Relaxed surfaces of CsNiRhGe2 (I-4m2)

Miller indices refer to the conventional cell with roughly a = 3.9 Å, c = 15.6 Å. A slab's termination, or an adsorbate's site, needn't be the most stable one. Unless it was free, the lattice is the bulk crystal's, which may come from another functional.

A (001) slab (4 Cs, 8 Ge, 4 Ni and 4 Rh atoms), relaxed in r2SCAN:
20
Lattice="5.5055 0 0 0 5.5055 0 0 0 32.0689" pbc="T T F"
Cs 0 0 8.482
Ge 2.753 0 10.729
Ge 0 2.753 10.729
Ni 1.379 1.379 12.12
Rh 4.128 1.378 12.119
Rh 1.378 4.128 12.119
Ni 4.127 4.127 12.12
Ge 0 0 13.491
Ge 2.753 2.753 13.502
Cs 2.753 0 16.034
Cs 0 2.753 16.034
Ge 0 0 18.567
Ge 2.753 2.753 18.578
Ni 4.132 1.374 19.949
Ni 1.374 4.132 19.949
Rh 1.375 1.375 19.95
Rh 4.131 4.131 19.95
Ge 2.753 0 21.34
Ge 0 2.753 21.34
Cs 2.753 2.753 23.587

A (001) slab with H added as an adsorbate (8 Cs, 16 Ge, 1 H, 8 Ni and 8 Rh atoms), relaxed in r2SCAN with the first 22 atoms held:
41
Lattice="5.5055 5.5055 0 -5.5055 5.5055 0 0 0 32.0689" pbc="T T F"
Cs 0 0 7.232
Cs 0 5.505 7.232
Ge 0 2.753 9.479
Ge -2.753 5.505 9.479
Ge 2.753 5.505 9.479
Ge 0 8.258 9.479
Rh -1.378 1.378 10.869
Ni 1.379 1.379 10.87
Rh -4.128 4.128 10.869
Ni -1.379 4.127 10.87
Rh 1.378 4.128 10.869
Ni 4.127 4.127 10.87
Rh -1.378 6.883 10.869
Ni 1.379 6.884 10.87
Ge 0 0 12.241
Ge 0 5.505 12.241
Ge -2.753 2.753 12.252
Ge 2.753 2.753 12.252
Cs 0 2.753 14.784
Cs -2.753 5.505 14.784
Cs 2.753 5.505 14.784
Cs 0 8.258 14.784
Ge -0.003 5.52 17.325
Ge -2.734 8.256 17.336
Ge 2.734 8.26 17.336
Ge 0.003 10.997 17.325
Ni -4.128 4.135 18.71
Rh 4.126 4.14 18.704
Rh -1.418 4.173 18.69
Ni 1.4 4.155 18.685
Rh -4.087 6.838 18.69
Ni -1.377 6.876 18.71
Rh 1.379 6.871 18.704
Ni 4.106 6.856 18.685
Ge 0 2.753 19.91
Ge -2.753 5.505 20.145
Ge 2.753 5.505 20.114
Ge 0 8.258 20.084
H 0 2.753 21.506
Cs 2.712 8.245 22.335
Cs -2.712 8.272 22.335

A (001) slab with H added as an adsorbate (8 Cs, 16 Ge, 1 H, 8 Ni and 8 Rh atoms), relaxed in r2SCAN with the first 22 atoms held:
41
Lattice="5.5055 5.5055 0 -5.5055 5.5055 0 0 0 32.0689" pbc="T T F"
Cs 0 0 7.232
Cs 0 5.505 7.232
Ge 0 2.753 9.479
Ge -2.753 5.505 9.479
Ge 2.753 5.505 9.479
Ge 0 8.258 9.479
Rh -1.378 1.378 10.869
Ni 1.379 1.379 10.87
Rh -4.128 4.128 10.869
Ni -1.379 4.127 10.87
Rh 1.378 4.128 10.869
Ni 4.127 4.127 10.87
Rh -1.378 6.883 10.869
Ni 1.379 6.884 10.87
Ge 0 0 12.241
Ge 0 5.505 12.241
Ge -2.753 2.753 12.252
Ge 2.753 2.753 12.252
Cs 0 2.753 14.784
Cs -2.753 5.505 14.784
Cs 2.753 5.505 14.784
Cs 0 8.258 14.784
Ge -2.736 2.742 17.33
Ge 2.738 2.742 17.325
Ge -0.003 5.507 17.289
Ge 0.009 10.994 17.315
Rh -1.371 4.133 18.683
Ni 1.379 4.135 18.658
Ni -1.39 6.875 18.683
Rh 1.381 6.867 18.687
Rh -1.383 9.62 18.688
Ni 1.386 9.62 18.698
Rh 1.36 1.369 18.75
Ni 4.136 6.869 18.76
H -0.098 1.025 19.7
Ge -2.731 5.488 20.104
Ge 2.715 5.47 20.101
Ge -0.001 8.241 20.073
Ge 0.042 2.938 20.173
Cs 2.738 8.226 22.334
Cs -2.689 8.233 22.366

A (001) slab with CO added as an adsorbate (1 C, 8 Cs, 16 Ge, 8 Ni, 1 O and 8 Rh atoms), relaxed in r2SCAN with the first 22 atoms held:
42
Lattice="5.5055 5.5055 0 -5.5055 5.5055 0 0 0 32.0689" pbc="T T F"
Cs 0 0 7.232
Cs 0 5.505 7.232
Ge 0 2.753 9.479
Ge -2.753 5.505 9.479
Ge 2.753 5.505 9.479
Ge 0 8.258 9.479
Rh -1.378 1.378 10.869
Ni 1.379 1.379 10.87
Rh -4.128 4.128 10.869
Ni -1.379 4.127 10.87
Rh 1.378 4.128 10.869
Ni 4.127 4.127 10.87
Rh -1.378 6.883 10.869
Ni 1.379 6.884 10.87
Ge 0 0 12.241
Ge 0 5.505 12.241
Ge -2.753 2.753 12.252
Ge 2.753 2.753 12.252
Cs 0 2.753 14.784
Cs -2.753 5.505 14.784
Cs 2.753 5.505 14.784
Cs 0 8.258 14.784
Ge 0.019 5.485 17.237
Ge 2.743 2.761 17.263
Ge -2.838 2.837 17.438
Ge -5.45 5.45 17.451
Ni -1.361 6.865 18.51
Ni 1.377 4.127 18.646
Ni -1.377 1.376 18.735
Rh -1.354 4.159 18.697
Rh -4.058 6.902 18.725
Rh 1.346 6.858 18.696
Rh -1.397 9.563 18.724
Ni -4.178 4.178 19.249
Ge 0.021 2.761 20.074
Ge 2.743 5.484 20.073
Ge -2.464 5.676 20.175
Ge -0.17 7.97 20.175
C 0.849 10.16 20.887
O 0.482 10.526 21.95
Cs 2.664 2.835 22.445
Cs 2.835 8.174 22.356
